Relaxed surfaces of La2S2Cd4As2Na2Se3 (R3m)

Miller indices refer to the conventional cell with roughly a = 4.4 Å, c = 72.6 Å. A slab's termination, or an adsorbate's site, needn't be the most stable one. Unless it was free, the lattice is the bulk crystal's, which may come from another functional.

A (0 1 -1 11) slab (8 As, 16 Cd, 8 La, 8 Na, 8 S and 12 Se atoms), relaxed in r2SCAN with the first 25 atoms held:
60
Lattice="4.3597 0 0 2.1799 28.3208 0 0 0 28.3464" pbc="T T F"
Se 2.18 16.982 11.794
As 4.36 24.771 11.831
Na 4.36 14.83 12.031
Se 2.18 12.607 12.228
Cd 2.18 23.14 12.359
La 4.36 10.555 12.521
As 4.36 0.434 12.62
Se 2.18 8.477 12.799
Na 4.36 6.337 13.043
S 2.18 4.173 13.273
Cd 4.36 2.787 13.939
S 4.36 19.071 14.408
Cd 4.36 24.589 14.614
La 2.18 17.226 14.816
Cd 2.18 27.712 14.921
Se 4.36 15.136 15.088
As 2.18 22.925 15.124
Na 2.18 12.984 15.325
Se 4.36 10.762 15.522
Cd 4.36 21.294 15.653
La 2.18 8.71 15.815
As 4.36 26.909 15.914
Se 4.36 6.631 16.093
Na 2.18 4.491 16.336
S 4.36 2.327 16.566
S 4.36 22.571 7.713
La 2.18 20.913 8.291
Se 4.36 18.775 8.5
Cd 4.36 27.912 8.518
As 2.18 26.435 8.551
Cd 4.36 3.512 8.767
Na 2.18 16.578 8.821
Se 4.36 14.353 8.905
As 2.18 2.245 8.972
Cd 4.36 24.629 9.115
La 2.18 12.461 9.303
Se 4.36 10.31 9.513
Na 2.18 8.111 9.849
S 4.36 5.818 10.065
Cd 2.18 4.52 10.776
S 2.18 20.912 11.099
Cd 2.18 26.431 11.222
Cd 2.18 1.257 11.491
La 4.36 19.06 11.503
Cd 2.18 0.974 17.1
S 2.18 17.223 17.749
Cd 2.18 23.129 17.833
La 4.36 15.3 18
Cd 2.18 19.773 18.21
As 4.36 21.231 18.331
Cd 4.36 25.59 18.281
Se 2.18 13.37 18.407
Na 4.36 11.229 18.5
Se 2.18 8.942 18.806
La 4.36 6.843 19.024
Na 4.36 2.852 19.448
Se 2.18 4.936 19.415
Cd 2.18 27.578 19.509
S 2.18 0.723 19.641
As 2.18 24.983 19.716

A (0001) slab (4 As, 8 Cd, 4 La, 4 Na, 4 S and 6 Se atoms), relaxed in r2SCAN with the first 20 atoms held:
30
Lattice="4.3597 0 0 0 7.5512 0 0 0 40.3466" pbc="T T F"
Se 0 0 12.892
Se 2.18 3.776 12.892
Na 2.18 1.259 14.735
Na 0 5.034 14.735
Se 0 2.517 16.496
Se 2.18 6.293 16.496
La 0 0 18.186
La 2.18 3.776 18.186
S 2.18 1.259 19.596
S 0 5.034 19.596
Cd 2.18 1.259 22.145
Cd 0 5.034 22.145
As 0 2.517 23.309
As 2.18 6.293 23.309
Cd 0 0 24.511
Cd 2.18 3.776 24.511
As 0 0 27.17
As 2.18 3.776 27.17
Cd 2.18 1.259 27.385
Cd 0 5.034 27.385
Na 0 7.507 8.256
Se 2.18 1.239 9.522
Se 0 5.047 9.605
La 0 2.546 11.205
La 2.18 6.27 11.26
Cd 2.18 3.897 29.834
Cd 0 7.451 29.891
S 2.18 1.321 30.753
S 0 4.996 30.787
Na 0 2.509 31.949

A (0 1 -1 14) slab (8 As, 16 Cd, 8 La, 8 Na, 8 S and 12 Se atoms), relaxed in r2SCAN with the first 25 atoms held:
60
Lattice="4.3597 0 0 0 30.3457 0 0 0 27.9672" pbc="T T F"
As 0 24.487 11.794
S 2.18 14.667 12.52
Se 2.18 6.286 12.726
La 0 12.788 12.725
Se 2.18 2.117 12.845
La 0 4.214 12.794
Na 0 8.516 12.771
Se 2.18 10.681 12.769
S 2.18 28.133 12.848
Na 0 30.309 12.855
Cd 2.18 20.13 13.324
Cd 0 26.683 13.36
As 0 18.42 13.651
Cd 2.18 16.742 13.999
Cd 0 23.2 13.968
As 2.18 22.295 14.868
S 0 12.475 15.594
Se 0 4.093 15.8
Na 2.18 6.324 15.845
Se 0 8.489 15.843
La 2.18 10.596 15.799
La 2.18 2.022 15.868
S 0 25.941 15.922
Na 2.18 28.117 15.929
Se 0 30.271 15.919
As 2.18 26.716 8.369
Cd 0 28.022 8.447
S 0 16.699 9.381
Se 0 8.41 9.631
Se 0 12.842 9.717
La 2.18 14.983 9.725
Se 0 4.334 9.792
La 2.18 6.458 9.8
Na 2.18 10.578 9.757
Na 2.18 1.96 9.878
S 0 30.24 9.965
Cd 2.18 28.728 10.353
Cd 2.18 25.356 10.589
As 2.18 20.474 10.657
Cd 0 18.702 10.859
Cd 0 21.999 10.861
Cd 2.18 24.535 16.323
Cd 0 18.266 16.364
As 2.18 16.407 16.697
Cd 0 14.688 17.011
Cd 2.18 20.732 17.055
As 0 19.941 18.416
Cd 0 22.551 18.539
La 0 8.244 18.74
S 2.18 10.202 18.738
Na 0 4.142 18.798
S 2.18 23.984 18.829
Na 0 26.143 18.84
La 0 30.144 18.845
Se 2.18 1.91 18.885
Se 2.18 6.319 18.961
Se 2.18 28.205 19.04
Cd 2.18 15.717 19.22
Cd 2.18 12.601 19.471
As 0 14.113 19.772

A (01-18) slab (12 As, 24 Cd, 12 La, 12 Na, 12 S and 18 Se atoms), relaxed in r2SCAN with the first 34 atoms held:
90
Lattice="8.7194 0 0 0 26.6793 0 0 0 26.1293" pbc="T T F"
Cd 0 7.946 11.2
Cd 4.36 7.946 11.2
Na 2.18 18.236 11.316
Na 6.54 18.236 11.316
Se 0 16.055 11.787
Se 4.36 16.055 11.787
La 2.18 14.055 12.331
La 6.54 14.055 12.331
Cd 0 4.697 12.594
Cd 4.36 4.697 12.594
Cd 2.18 1.56 12.675
Cd 6.54 1.56 12.675
Se 0 12.026 12.863
Se 4.36 12.026 12.863
S 2.18 22.738 13.151
S 6.54 22.738 13.151
Na 2.18 9.933 13.369
Na 6.54 9.933 13.369
As 0 26.651 13.387
As 4.36 26.651 13.387
As 2.18 4.023 13.679
As 6.54 4.023 13.679
La 0 20.957 13.784
La 4.36 20.957 13.784
S 0 7.814 13.864
S 4.36 7.814 13.864
Cd 2.18 25.098 14.113
Cd 6.54 25.098 14.113
Se 2.18 18.917 14.312
Se 6.54 18.917 14.312
Cd 2.18 6.521 14.697
Cd 6.54 6.521 14.697
Na 0 16.811 14.813
Na 4.36 16.811 14.813
Na 0.003 19.075 8.21
Se 2.13 17.245 8.269
Se 6.588 17.255 8.286
La 8.716 15.392 8.905
La 4.361 15.545 8.895
Cd 2.182 6.585 9.439
Cd 6.539 6.584 9.441
Se 2.211 13.364 9.426
Se 6.505 13.36 9.395
S 0.002 24.044 9.585
S 4.36 24.082 9.562
Cd 4.362 2.749 9.707
Cd 8.718 2.756 9.716
As 0.001 5.41 9.932
As 4.36 5.406 9.932
Na 4.363 11.297 9.941
Na 8.712 11.289 9.947
As 2.177 1.315 9.98
As 6.543 1.31 9.981
S 2.18 9.109 10.378
S 6.54 9.11 10.38
La 2.208 22.518 10.38
La 6.513 22.519 10.381
Cd 0.006 26.302 10.661
Cd 4.359 26.322 10.67
Se 0.001 20.385 10.767
Se 4.361 20.413 10.845
Se 6.539 14.564 15.277
Se 2.179 14.59 15.35
La 4.385 12.521 15.737
La 8.693 12.521 15.739
Cd 0.019 0.476 16.055
Cd 4.363 0.475 16.056
Cd 2.182 3.002 16.192
Cd 6.542 2.996 16.192
Se 2.179 10.717 16.403
Se 6.54 10.676 16.39
S 8.671 21.388 16.639
Na 0.013 8.661 16.697
Na 4.347 8.661 16.698
S 4.414 21.387 16.677
Cd 8.709 23.936 16.846
As 2.183 25.37 16.793
As 6.54 25.405 16.791
Cd 4.375 23.931 16.86
Cd 0 5.133 17.249
Cd 4.362 5.133 17.248
S 2.182 6.611 17.232
S 6.541 6.609 17.232
La 6.539 19.42 17.195
La 2.183 19.59 17.182
As 0.002 2.574 17.673
As 4.361 2.574 17.672
Se 0.054 17.707 17.824
Se 4.308 17.697 17.805
Na 2.178 15.916 17.932
